Relaxed surfaces of NiGa3Cu4Te8 (P-4)

Miller indices refer to the conventional cell with roughly a = 6.0 Å, c = 11.9 Å. A slab's termination, or an adsorbate's site, needn't be the most stable one. Unless it was free, the lattice is the bulk crystal's, which may come from another functional.

A (102) slab (24 Cu, 18 Ga, 6 Ni and 48 Te atoms), relaxed in r2SCAN with the first 48 atoms held:
96
Lattice="11.945 0 0 -5.9821 16.8751 0 0 0 24.9973" pbc="T T F"
Te 4.48 2.062 5.813
Te 10.452 2.062 5.813
Te -1.568 6.34 5.755
Te 4.405 6.34 5.755
Te -1.435 10.607 5.811
Te 4.538 10.607 5.811
Te -1.379 14.446 6.038
Te 4.594 14.446 6.038
Cu -0.441 4.229 6.493
Cu 5.532 4.229 6.493
Cu -0.507 16.739 6.501
Cu 5.465 16.739 6.501
Ga -0.39 8.418 6.616
Ga 5.583 8.418 6.616
Ni -0.881 12.381 7.521
Ni 5.091 12.381 7.521
Cu -2.85 10.571 7.939
Cu 3.123 10.571 7.939
Ga 3.082 2.158 7.977
Ga 9.055 2.158 7.977
Cu 3.134 6.367 7.974
Cu 9.106 6.367 7.974
Ga -3.02 14.782 7.996
Ga 2.953 14.782 7.996
Te 1.443 0.054 8.084
Te 7.416 0.054 8.084
Te 1.535 4.338 8.054
Te 7.507 4.338 8.054
Te -4.443 12.56 8.109
Te 1.53 12.56 8.109
Te 1.616 8.463 8.262
Te 7.589 8.463 8.262
Te -1.438 10.519 10.099
Te 4.534 10.519 10.099
Cu 0.005 0.008 10.185
Cu 5.977 0.008 10.185
Te 4.485 2.084 10.247
Te 10.458 2.084 10.247
Ga 0.002 4.284 10.241
Ga 5.975 4.284 10.241
Te -1.509 6.441 10.191
Te 4.463 6.441 10.191
Ni 0 8.457 10.196
Ni 5.972 8.457 10.196
Cu -0.002 12.638 10.158
Cu 5.97 12.638 10.158
Te -1.427 14.758 10.159
Te 4.546 14.758 10.159
Ga -3.027 10.525 12.201
Ga 2.946 10.525 12.201
Te 1.489 0.073 12.267
Te 7.462 0.073 12.267
Cu 2.995 2.154 12.324
Cu 8.967 2.154 12.324
Cu 2.974 6.337 12.286
Cu 8.947 6.337 12.286
Te 1.414 8.386 12.282
Te 7.386 8.386 12.282
Te 1.387 12.668 12.327
Te 7.359 12.668 12.327
Ga -2.966 14.786 12.308
Ga 3.006 14.786 12.308
Te 1.501 4.238 12.396
Te 7.473 4.238 12.396
Te -1.344 6.292 14.242
Te 4.628 6.292 14.242
Te -1.433 10.58 14.348
Te 4.54 10.58 14.348
Te 4.533 2.286 14.354
Te 10.505 2.286 14.354
Ga 0.028 0.088 14.524
Ga 6 0.088 14.524
Cu 0.031 8.456 14.473
Cu 6.003 8.456 14.473
Te -1.477 14.73 14.491
Te 4.496 14.73 14.491
Ni 0.172 4.244 14.581
Ni 6.145 4.244 14.581
Cu 0.115 12.689 14.572
Cu 6.088 12.689 14.572
Cu 2.564 2.191 15.903
Cu 8.536 2.191 15.903
Ga 2.64 6.3 15.855
Ga 8.613 6.3 15.855
Ga -3.475 10.638 15.946
Ga 2.498 10.638 15.946
Cu -3.494 14.717 15.999
Cu 2.479 14.717 15.999
Te 1.492 0.052 16.644
Te 7.465 0.052 16.644
Te 1.383 8.424 16.687
Te 7.355 8.424 16.687
Te 1.444 4.26 16.782
Te 7.416 4.26 16.782
Te 1.318 12.669 16.849
Te 7.291 12.669 16.849

A (102) slab (24 Cu, 18 Ga, 6 Ni and 48 Te atoms), relaxed in r2SCAN with the first 48 atoms held:
96
Lattice="11.945 0 0 -5.9821 16.8751 0 0 0 24.9973" pbc="T T F"
Te 1.461 4.251 5.721
Te 7.433 4.251 5.721
Te 1.334 12.659 5.682
Te 7.306 12.659 5.682
Te 1.405 8.412 5.817
Te 7.377 8.412 5.817
Te 1.501 0.035 5.869
Te 7.473 0.035 5.869
Cu -3.476 14.708 6.52
Cu 2.497 14.708 6.52
Cu 2.569 2.177 6.604
Cu 8.542 2.177 6.604
Ga 2.667 6.289 6.64
Ga 8.639 6.289 6.64
Ga -3.448 10.623 6.556
Ga 2.525 10.623 6.556
Ni 0.182 4.23 7.918
Ni 6.154 4.23 7.918
Ga 0.029 0.073 7.984
Ga 6.002 0.073 7.984
Cu 0.065 8.435 8.04
Cu 6.037 8.435 8.04
Cu 0.149 12.688 7.971
Cu 6.121 12.688 7.971
Te -1.467 14.712 8.038
Te 4.505 14.712 8.038
Te -1.393 10.566 8.142
Te 4.579 10.566 8.142
Te 4.54 2.274 8.151
Te 10.512 2.274 8.151
Te -1.326 6.28 8.259
Te 4.647 6.28 8.259
Te 1.514 4.235 10.099
Te 7.487 4.235 10.099
Te 1.497 0.072 10.237
Te 7.469 0.072 10.237
Cu 2.991 2.146 10.177
Cu 8.964 2.146 10.177
Cu 2.989 6.328 10.213
Cu 8.961 6.328 10.213
Te 1.438 8.362 10.239
Te 7.411 8.362 10.239
Te 1.422 12.64 10.219
Te 7.395 12.64 10.219
Ga -2.989 14.771 10.208
Ga 2.984 14.771 10.208
Ga -2.986 10.493 10.267
Ga 2.986 10.493 10.267
Cu 0.009 0.016 12.303
Cu 5.982 0.016 12.303
Te 4.469 2.081 12.261
Te 10.442 2.081 12.261
Ga 0.038 4.247 12.272
Ga 6.011 4.247 12.272
Te -1.505 6.391 12.319
Te 4.468 6.391 12.319
Ni 0.019 8.396 12.318
Ni 5.992 8.396 12.318
Te -1.435 14.767 12.33
Te 4.537 14.767 12.33
Te -1.38 10.492 12.394
Te 4.593 10.492 12.394
Cu 0.019 12.651 12.399
Cu 5.992 12.651 12.399
Te 1.649 8.447 14.239
Te 7.621 8.447 14.239
Te 1.444 0.042 14.411
Te 7.416 0.042 14.411
Te -4.405 12.54 14.417
Te 1.567 12.54 14.417
Ga 3.087 2.14 14.542
Ga 9.059 2.14 14.542
Te 1.544 4.32 14.469
Te 7.517 4.32 14.469
Cu 3.152 6.343 14.541
Cu 9.124 6.343 14.541
Cu -2.806 10.549 14.547
Cu 3.167 10.549 14.547
Ga -3.009 14.779 14.505
Ga 2.963 14.779 14.505
Ni -0.855 12.357 14.961
Ni 5.117 12.357 14.961
Ga -0.359 8.403 15.887
Ga 5.614 8.403 15.887
Cu -0.439 4.21 16.021
Cu 5.533 4.21 16.021
Cu -0.498 16.723 16.002
Cu 5.475 16.723 16.002
Te -1.357 14.424 16.449
Te 4.616 14.424 16.449
Te 4.487 2.041 16.701
Te 10.459 2.041 16.701
Te -1.401 10.595 16.685
Te 4.571 10.595 16.685
Te -1.545 6.332 16.757
Te 4.427 6.332 16.757

A (102) slab with H added as an adsorbate (24 Cu, 18 Ga, 1 H, 6 Ni and 48 Te atoms, net moment 0.7 μB), relaxed in r2SCAN with the first 48 atoms held:
97
Lattice="11.945 0 0 5.9629 16.8751 0 0 0 24.9973" pbc="T T F"
Te 4.48 2.062 5.813
Te 10.452 2.062 5.813
Te 4.405 6.34 5.755
Te 10.377 6.34 5.755
Te 4.538 10.607 5.811
Te 10.51 10.607 5.811
Te 10.566 14.446 6.038
Te 16.539 14.446 6.038
Cu 5.532 4.229 6.493
Cu 11.504 4.229 6.493
Cu 11.438 16.739 6.501
Cu 17.41 16.739 6.501
Ga 5.583 8.418 6.616
Ga 11.555 8.418 6.616
Ni 5.091 12.381 7.521
Ni 11.064 12.381 7.521
Cu 9.095 10.571 7.939
Cu 15.068 10.571 7.939
Ga 3.082 2.158 7.977
Ga 9.055 2.158 7.977
Cu 3.134 6.367 7.974
Cu 9.106 6.367 7.974
Ga 8.925 14.782 7.996
Ga 14.898 14.782 7.996
Te 1.443 0.054 8.084
Te 7.416 0.054 8.084
Te 1.535 4.338 8.054
Te 7.507 4.338 8.054
Te 7.502 12.56 8.109
Te 13.475 12.56 8.109
Te 7.589 8.463 8.262
Te 13.561 8.463 8.262
Te 4.534 10.519 10.099
Te 10.506 10.519 10.099
Cu 0.005 0.008 10.185
Cu 5.977 0.008 10.185
Te 4.485 2.084 10.247
Te 10.458 2.084 10.247
Ga 5.975 4.284 10.241
Ga 11.947 4.284 10.241
Te 4.463 6.441 10.191
Te 10.436 6.441 10.191
Ni 5.972 8.457 10.196
Ni 11.945 8.457 10.196
Cu 5.97 12.638 10.158
Cu 11.943 12.638 10.158
Te 10.518 14.758 10.159
Te 16.491 14.758 10.159
Ga 8.924 10.52 12.203
Ga 14.892 10.53 12.201
Te 1.481 0.074 12.263
Te 7.44 0.079 12.275
Cu 2.994 2.15 12.307
Cu 8.933 2.165 12.294
Cu 2.973 6.349 12.285
Cu 9.013 6.316 12.345
Te 7.414 8.366 12.28
Te 13.355 8.392 12.283
Te 7.367 12.665 12.321
Te 13.326 12.669 12.325
Ga 8.974 14.788 12.305
Ga 14.935 14.789 12.298
Te 1.521 4.239 12.384
Te 7.46 4.256 12.409
Te 4.613 6.319 14.249
Te 10.448 2.243 14.335
Te 10.715 6.187 14.29
Te 4.55 10.584 14.344
Te 10.53 10.569 14.339
Te 4.48 2.319 14.373
Ga 11.917 0.049 14.496
Ga 5.958 0.115 14.529
Cu 11.983 8.421 14.479
Cu 6.019 8.462 14.46
Te 10.461 14.737 14.49
Te 16.422 14.696 14.48
Ni 12.197 4.029 14.608
Ni 6.112 4.258 14.583
Cu 6.101 12.68 14.565
Cu 12.055 12.691 14.573
H 1.081 2.79 14.722
Cu 2.335 2.397 15.787
Ga 8.69 6.315 15.845
Cu 8.493 2.243 15.912
Ga 2.667 6.419 15.905
Ga 8.492 10.668 15.935
Ga 14.461 10.714 15.948
Cu 8.437 14.791 15.996
Cu 14.416 14.773 15.992
Te 1.483 0.136 16.581
Te 7.445 0.093 16.638
Te 7.399 8.435 16.655
Te 13.327 8.523 16.701
Te 7.404 4.326 16.775
Te 7.316 12.709 16.833
Te 13.262 12.73 16.849
Te 13.366 4.46 16.907

A (102) slab with H added as an adsorbate (24 Cu, 18 Ga, 1 H, 6 Ni and 48 Te atoms, net moment 0.4 μB), relaxed in r2SCAN with the first 48 atoms held:
97
Lattice="11.945 0 0 5.9629 16.8751 0 0 0 24.9973" pbc="T T F"
Te 4.48 2.062 5.813
Te 10.452 2.062 5.813
Te 4.405 6.34 5.755
Te 10.377 6.34 5.755
Te 4.538 10.607 5.811
Te 10.51 10.607 5.811
Te 10.566 14.446 6.038
Te 16.539 14.446 6.038
Cu 5.532 4.229 6.493
Cu 11.504 4.229 6.493
Cu 11.438 16.739 6.501
Cu 17.41 16.739 6.501
Ga 5.583 8.418 6.616
Ga 11.555 8.418 6.616
Ni 5.091 12.381 7.521
Ni 11.064 12.381 7.521
Cu 9.095 10.571 7.939
Cu 15.068 10.571 7.939
Ga 3.082 2.158 7.977
Ga 9.055 2.158 7.977
Cu 3.134 6.367 7.974
Cu 9.106 6.367 7.974
Ga 8.925 14.782 7.996
Ga 14.898 14.782 7.996
Te 1.443 0.054 8.084
Te 7.416 0.054 8.084
Te 1.535 4.338 8.054
Te 7.507 4.338 8.054
Te 7.502 12.56 8.109
Te 13.475 12.56 8.109
Te 7.589 8.463 8.262
Te 13.561 8.463 8.262
Te 4.534 10.519 10.099
Te 10.506 10.519 10.099
Cu 0.005 0.008 10.185
Cu 5.977 0.008 10.185
Te 4.485 2.084 10.247
Te 10.458 2.084 10.247
Ga 5.975 4.284 10.241
Ga 11.947 4.284 10.241
Te 4.463 6.441 10.191
Te 10.436 6.441 10.191
Ni 5.972 8.457 10.196
Ni 11.945 8.457 10.196
Cu 5.97 12.638 10.158
Cu 11.943 12.638 10.158
Te 10.518 14.758 10.159
Te 16.491 14.758 10.159
Ga 8.908 10.519 12.196
Ga 14.897 10.519 12.212
Te 1.485 0.072 12.273
Te 7.452 0.062 12.276
Cu 3.007 2.144 12.329
Cu 8.949 2.145 12.314
Cu 8.927 6.338 12.266
Cu 2.972 6.353 12.264
Te 7.369 8.38 12.288
Te 13.351 8.379 12.281
Te 7.35 12.662 12.331
Te 13.326 12.658 12.329
Ga 8.972 14.778 12.304
Ga 14.946 14.772 12.307
Te 1.529 4.243 12.391
Te 7.463 4.237 12.4
Te 10.565 6.351 14.244
Te 4.533 6.281 14.257
Te 10.495 10.581 14.347
Te 10.456 2.222 14.381
Te 4.518 2.299 14.375
Ni 11.936 4.247 14.384
Te 4.523 10.542 14.367
Ga 0.027 0.037 14.529
Ga 5.987 0.09 14.537
Cu 5.969 8.394 14.477
Cu 11.992 8.482 14.475
Te 10.459 14.73 14.488
Te 16.43 14.69 14.493
Ni 6.101 4.295 14.556
Cu 6.073 12.644 14.579
Cu 12.045 12.685 14.574
Cu 2.54 2.129 15.919
Cu 8.494 2.175 15.932
Ga 8.561 6.313 15.853
Ga 8.451 10.626 15.948
Ga 14.42 10.566 15.995
Cu 8.448 14.675 15.993
Cu 14.417 14.708 16.005
Te 13.315 4.284 16.445
Ga 3.085 6.285 16.454
Te 1.47 0.004 16.663
Te 7.442 0.026 16.664
Te 13.329 8.345 16.652
Te 7.311 8.428 16.698
Te 7.372 4.258 16.756
Te 13.264 12.649 16.833
Te 7.269 12.652 16.861
H 3.982 6.27 17.72

A (102) slab with H added as an adsorbate (24 Cu, 18 Ga, 1 H, 6 Ni and 48 Te atoms, net moment 0.8 μB), relaxed in r2SCAN with the first 48 atoms held:
97
Lattice="11.945 0 0 5.9629 16.8751 0 0 0 24.9973" pbc="T T F"
Te 4.48 2.062 5.813
Te 10.452 2.062 5.813
Te 4.405 6.34 5.755
Te 10.377 6.34 5.755
Te 4.538 10.607 5.811
Te 10.51 10.607 5.811
Te 10.566 14.446 6.038
Te 16.539 14.446 6.038
Cu 5.532 4.229 6.493
Cu 11.504 4.229 6.493
Cu 11.438 16.739 6.501
Cu 17.41 16.739 6.501
Ga 5.583 8.418 6.616
Ga 11.555 8.418 6.616
Ni 5.091 12.381 7.521
Ni 11.064 12.381 7.521
Cu 9.095 10.571 7.939
Cu 15.068 10.571 7.939
Ga 3.082 2.158 7.977
Ga 9.055 2.158 7.977
Cu 3.134 6.367 7.974
Cu 9.106 6.367 7.974
Ga 8.925 14.782 7.996
Ga 14.898 14.782 7.996
Te 1.443 0.054 8.084
Te 7.416 0.054 8.084
Te 1.535 4.338 8.054
Te 7.507 4.338 8.054
Te 7.502 12.56 8.109
Te 13.475 12.56 8.109
Te 7.589 8.463 8.262
Te 13.561 8.463 8.262
Te 4.534 10.519 10.099
Te 10.506 10.519 10.099
Cu 0.005 0.008 10.185
Cu 5.977 0.008 10.185
Te 4.485 2.084 10.247
Te 10.458 2.084 10.247
Ga 5.975 4.284 10.241
Ga 11.947 4.284 10.241
Te 4.463 6.441 10.191
Te 10.436 6.441 10.191
Ni 5.972 8.457 10.196
Ni 11.945 8.457 10.196
Cu 5.97 12.638 10.158
Cu 11.943 12.638 10.158
Te 10.518 14.758 10.159
Te 16.491 14.758 10.159
Cu 8.949 6.344 12.243
Ga 8.912 10.517 12.2
Ga 14.864 10.501 12.192
Te 1.524 0.105 12.268
Te 7.454 0.051 12.282
Cu 8.988 2.107 12.339
Te 7.528 4.213 12.337
Cu 2.958 6.318 12.277
Te 7.373 8.379 12.289
Te 13.327 8.353 12.298
Te 7.361 12.667 12.325
Te 13.315 12.652 12.332
Ga 8.975 14.792 12.305
Ga 14.95 14.766 12.311
Cu 3.064 2.196 12.383
Te 13.425 4.227 12.414
Te 4.6 6.324 14.228
Te 10.483 6.215 14.293
Te 4.505 10.597 14.339
Te 10.492 2.24 14.391
Te 4.684 2.408 14.387
Te 10.483 10.537 14.358
Ga 0.06 0.066 14.518
H 7.211 5.623 14.517
Cu 11.889 8.376 14.475
Cu 5.961 8.498 14.47
Te 10.47 14.737 14.482
Te 16.45 14.721 14.489
Ga 6.02 0.107 14.565
Ni 12.074 4.231 14.587
Ni 6.314 4.415 14.576
Cu 6.093 12.683 14.571
Cu 12.026 12.664 14.574
Ga 8.399 6.039 15.848
Ga 2.615 6.262 15.839
Cu 2.674 2.133 15.872
Ga 8.419 10.494 15.945
Ga 14.406 10.601 15.937
Cu 8.565 2.036 15.973
Cu 8.447 14.613 15.989
Cu 14.441 14.656 15.995
Te 1.573 0.009 16.603
Te 1.477 4.182 16.738
Te 7.286 8.29 16.683
Te 13.287 8.378 16.663
Te 13.378 16.816 16.724
Te 7.286 12.567 16.845
Te 13.236 12.635 16.85
Te 7.301 3.995 16.911

A (102) slab with CO added as an adsorbate (1 C, 24 Cu, 18 Ga, 6 Ni, 1 O and 48 Te atoms, net moment 0.6 μB), relaxed in r2SCAN with the first 48 atoms held:
98
Lattice="11.945 0 0 5.9629 16.8751 0 0 0 24.9973" pbc="T T F"
Te 7.433 4.251 5.721
Te 13.406 4.251 5.721
Te 7.306 12.659 5.682
Te 13.279 12.659 5.682
Te 7.377 8.412 5.817
Te 13.35 8.412 5.817
Te 1.501 0.035 5.869
Te 7.473 0.035 5.869
Cu 8.469 14.708 6.52
Cu 14.442 14.708 6.52
Cu 2.569 2.177 6.604
Cu 8.542 2.177 6.604
Ga 2.667 6.289 6.64
Ga 8.639 6.289 6.64
Ga 8.497 10.623 6.556
Ga 14.47 10.623 6.556
Ni 6.154 4.23 7.918
Ni 12.127 4.23 7.918
Ga 0.029 0.073 7.984
Ga 6.002 0.073 7.984
Cu 6.037 8.435 8.04
Cu 12.01 8.435 8.04
Cu 6.121 12.688 7.971
Cu 12.094 12.688 7.971
Te 10.477 14.712 8.038
Te 16.45 14.712 8.038
Te 4.579 10.566 8.142
Te 10.552 10.566 8.142
Te 4.54 2.274 8.151
Te 10.512 2.274 8.151
Te 4.647 6.28 8.259
Te 10.619 6.28 8.259
Te 1.514 4.235 10.099
Te 7.487 4.235 10.099
Te 1.497 0.072 10.237
Te 7.469 0.072 10.237
Cu 2.991 2.146 10.177
Cu 8.964 2.146 10.177
Cu 2.989 6.328 10.213
Cu 8.961 6.328 10.213
Te 7.411 8.362 10.239
Te 13.383 8.362 10.239
Te 7.395 12.64 10.219
Te 13.367 12.64 10.219
Ga 8.956 14.771 10.208
Ga 14.929 14.771 10.208
Ga 8.959 10.493 10.267
Ga 14.931 10.493 10.267
Cu 5.992 0.008 12.316
Cu 11.949 0.023 12.304
Te 4.472 2.07 12.261
Te 10.436 2.087 12.27
Ga 5.991 4.251 12.259
Ga 11.974 4.254 12.269
Te 4.443 6.392 12.322
Te 10.432 6.405 12.323
Ni 5.982 8.383 12.309
Ni 11.943 8.411 12.303
Cu 5.942 12.624 12.312
Te 10.492 14.769 12.346
Te 16.5 14.761 12.327
Te 4.569 10.472 12.382
Te 10.548 10.513 12.41
Cu 11.972 12.667 12.413
Te 13.542 8.398 14.241
Te 7.597 8.494 14.247
Te 1.417 0.027 14.429
Te 7.454 0.011 14.411
Te 7.499 4.334 14.444
Te 13.547 12.523 14.423
Te 7.368 12.551 14.412
Ga 3.082 2.109 14.537
Te 1.536 4.298 14.464
Cu 3.136 6.32 14.548
Cu 9.087 6.378 14.534
Cu 15.061 10.464 14.501
Cu 9.072 10.642 14.538
Ga 8.883 14.715 14.499
Ga 14.976 14.743 14.517
Ga 9.045 2.156 14.551
Ni 11.112 12.389 14.951
Ga 5.606 8.38 15.917
Ga 11.526 8.425 15.877
Cu 5.529 4.18 16.004
Cu 11.499 4.305 15.998
Cu 11.46 16.692 15.97
Cu 11.495 0.118 16.096
Ni 5.854 12.61 16.445
Te 10.543 14.427 16.452
Te 16.506 14.742 16.622
Te 4.501 2.009 16.685
Te 4.449 10.522 16.681
Te 10.508 10.636 16.661
Te 10.341 2.217 16.775
Te 4.421 6.291 16.752
Te 10.326 6.374 16.771
C 6.988 12.579 17.823
O 7.698 12.54 18.713

A (102) slab (24 Cu, 18 Ga, 6 Ni and 48 Te atoms, net moment 0.4 μB), relaxed in r2SCAN with the first 48 atoms held:
96
Lattice="11.945 0 0 5.9629 16.8751 0 0 0 24.9973" pbc="T T F"
Te 7.433 4.251 5.721
Te 13.406 4.251 5.721
Te 7.306 12.659 5.682
Te 13.279 12.659 5.682
Te 7.377 8.412 5.817
Te 13.35 8.412 5.817
Te 1.501 0.035 5.869
Te 7.473 0.035 5.869
Cu 8.469 14.708 6.52
Cu 14.442 14.708 6.52
Cu 2.569 2.177 6.604
Cu 8.542 2.177 6.604
Ga 2.667 6.289 6.64
Ga 8.639 6.289 6.64
Ga 8.497 10.623 6.556
Ga 14.47 10.623 6.556
Ni 6.154 4.23 7.918
Ni 12.127 4.23 7.918
Ga 0.029 0.073 7.984
Ga 6.002 0.073 7.984
Cu 6.037 8.435 8.04
Cu 12.01 8.435 8.04
Cu 6.121 12.688 7.971
Cu 12.094 12.688 7.971
Te 10.477 14.712 8.038
Te 16.45 14.712 8.038
Te 4.579 10.566 8.142
Te 10.552 10.566 8.142
Te 4.54 2.274 8.151
Te 10.512 2.274 8.151
Te 4.647 6.28 8.259
Te 10.619 6.28 8.259
Te 1.514 4.235 10.099
Te 7.487 4.235 10.099
Te 1.497 0.072 10.237
Te 7.469 0.072 10.237
Cu 2.991 2.146 10.177
Cu 8.964 2.146 10.177
Cu 2.989 6.328 10.213
Cu 8.961 6.328 10.213
Te 7.411 8.362 10.239
Te 13.383 8.362 10.239
Te 7.395 12.64 10.219
Te 13.367 12.64 10.219
Ga 8.956 14.771 10.208
Ga 14.929 14.771 10.208
Ga 8.959 10.493 10.267
Ga 14.931 10.493 10.267
Cu 5.995 0.019 12.316
Cu 11.948 0.02 12.307
Te 4.473 2.079 12.261
Te 10.434 2.085 12.271
Ga 5.997 4.257 12.263
Ga 11.972 4.253 12.27
Te 4.449 6.399 12.323
Te 10.424 6.396 12.324
Ni 5.982 8.398 12.314
Ni 11.929 8.412 12.297
Cu 5.942 12.631 12.308
Te 10.505 14.776 12.335
Te 16.491 14.761 12.341
Te 4.563 10.482 12.388
Te 10.547 10.521 12.406
Cu 11.975 12.671 12.412
Te 13.527 8.4 14.237
Te 7.603 8.502 14.246
Te 1.426 0.038 14.429
Te 7.447 0.012 14.415
Te 13.542 12.512 14.416
Te 7.413 12.585 14.377
Ga 3.078 2.126 14.534
Te 1.531 4.308 14.47
Te 7.5 4.337 14.455
Cu 3.134 6.328 14.546
Cu 9.09 6.378 14.541
Cu 15.062 10.452 14.516
Cu 9.088 10.637 14.547
Ga 14.959 14.737 14.534
Ga 8.917 14.758 14.497
Ga 9.044 2.153 14.554
Ni 11.111 12.388 14.958
Ga 11.524 8.425 15.889
Ga 5.613 8.463 15.915
Cu 5.51 4.254 16.006
Cu 11.491 4.288 16.01
Cu 11.456 16.731 15.986
Cu 11.497 0.03 16.093
Ni 5.859 12.663 16.309
Te 10.569 14.445 16.451
Te 4.512 2.059 16.674
Te 4.468 10.617 16.692
Te 10.511 10.639 16.675
Te 16.425 14.701 16.686
Te 10.381 2.162 16.755
Te 4.416 6.376 16.753
Te 10.332 6.367 16.778
